Relaxed crystal structures

CaPo (Fm-3m), relaxed in HSEsol:
{"group": "Fm-3m", "cell": {"a": 6.478}, "sites": [["Ca", "4a", 0, 0, 0], ["Po", "4b", 0.5, 0.5, 0.5]]}

ZnPo (F-43m), relaxed in HSEsol:
{"group": "F-43m", "cell": {"a": 6.279}, "sites": [["Zn", "4a", 0, 0, 0], ["Po", "4c", 0.25, 0.25, 0.25]]}

MgPo (P63/mmc), relaxed in HSEsol:
{"group": "P6_3/mmc", "cell": {"a": 4.314, "c": 6.961}, "sites": [["Mg", "2a", 0, 0, 0], ["Po", "2c", "1/3", "2/3", 0.25]]}

BaPo (Fm-3m), relaxed in HSEsol:
{"group": "Fm-3m", "cell": {"a": 7.099}, "sites": [["Ba", "4a", 0, 0, 0], ["Po", "4b", 0.5, 0.5, 0.5]]}

Mg2PoTe (I-42d), relaxed in HSEsol:
{"group": "I-42d", "cell": {"a": 6.52, "c": 13.028}, "sites": [["Po", "4a", 0, 0, 0], ["Te", "4b", 0, 0, 0.5], ["Mg", "8d", 0.2594, 0.25, 0.125]]}

CsAlPoTe (I212121), relaxed in HSEsol:
{"group": "I2_12_12_1", "cell": {"a": 8.227, "b": 8.352, "c": 9.289}, "sites": [["Al", "4c", 0, 0.25, 0.1212], ["Cs", "4c", 0, 0.25, 0.6168], ["Po", "4a", 0.8511, 0, 0.25], ["Te", "4b", 0.25, 0.1094, 0]]}

CsAlPoTe (Fmmm), relaxed in HSEsol:
{"group": "Fmmm", "cell": {"a": 12.61, "b": 13.196, "c": 7.146}, "sites": [["Cs", "8f", 0.25, 0.25, 0.25], ["Al", "8i", 0, 0, 0.2537], ["Po", "8g", 0.1621, 0, 0], ["Te", "8h", 0, 0.3506, 0]]}

LiAlPoTe (I212121), relaxed in HSEsol:
{"group": "I2_12_12_1", "cell": {"a": 6.352, "b": 6.487, "c": 11.876}, "sites": [["Al", "4c", 0, 0.25, 0.1249], ["Li", "4c", 0, 0.25, 0.6125], ["Po", "4a", 0.7557, 0, 0.25], ["Te", "4b", 0.25, 0.025, 0]]}

BaMgPoTe (I212121), relaxed in HSEsol:
{"group": "I2_12_12_1", "cell": {"a": 8.206, "b": 8.146, "c": 8.936}, "sites": [["Mg", "4c", 0, 0.25, 0.1153], ["Ba", "4c", 0, 0.25, 0.6108], ["Po", "4a", 0.8095, 0, 0.25], ["Te", "4b", 0.25, 0.0612, 0]]}

NaAlPoTe (I212121), relaxed in HSEsol:
{"group": "I2_12_12_1", "cell": {"a": 7.147, "b": 7.291, "c": 10.496}, "sites": [["Al", "4c", 0, 0.25, 0.1243], ["Na", "4c", 0, 0.25, 0.6031], ["Po", "4a", 0.7949, 0, 0.25], ["Te", "4b", 0.25, 0.0616, 0]]}
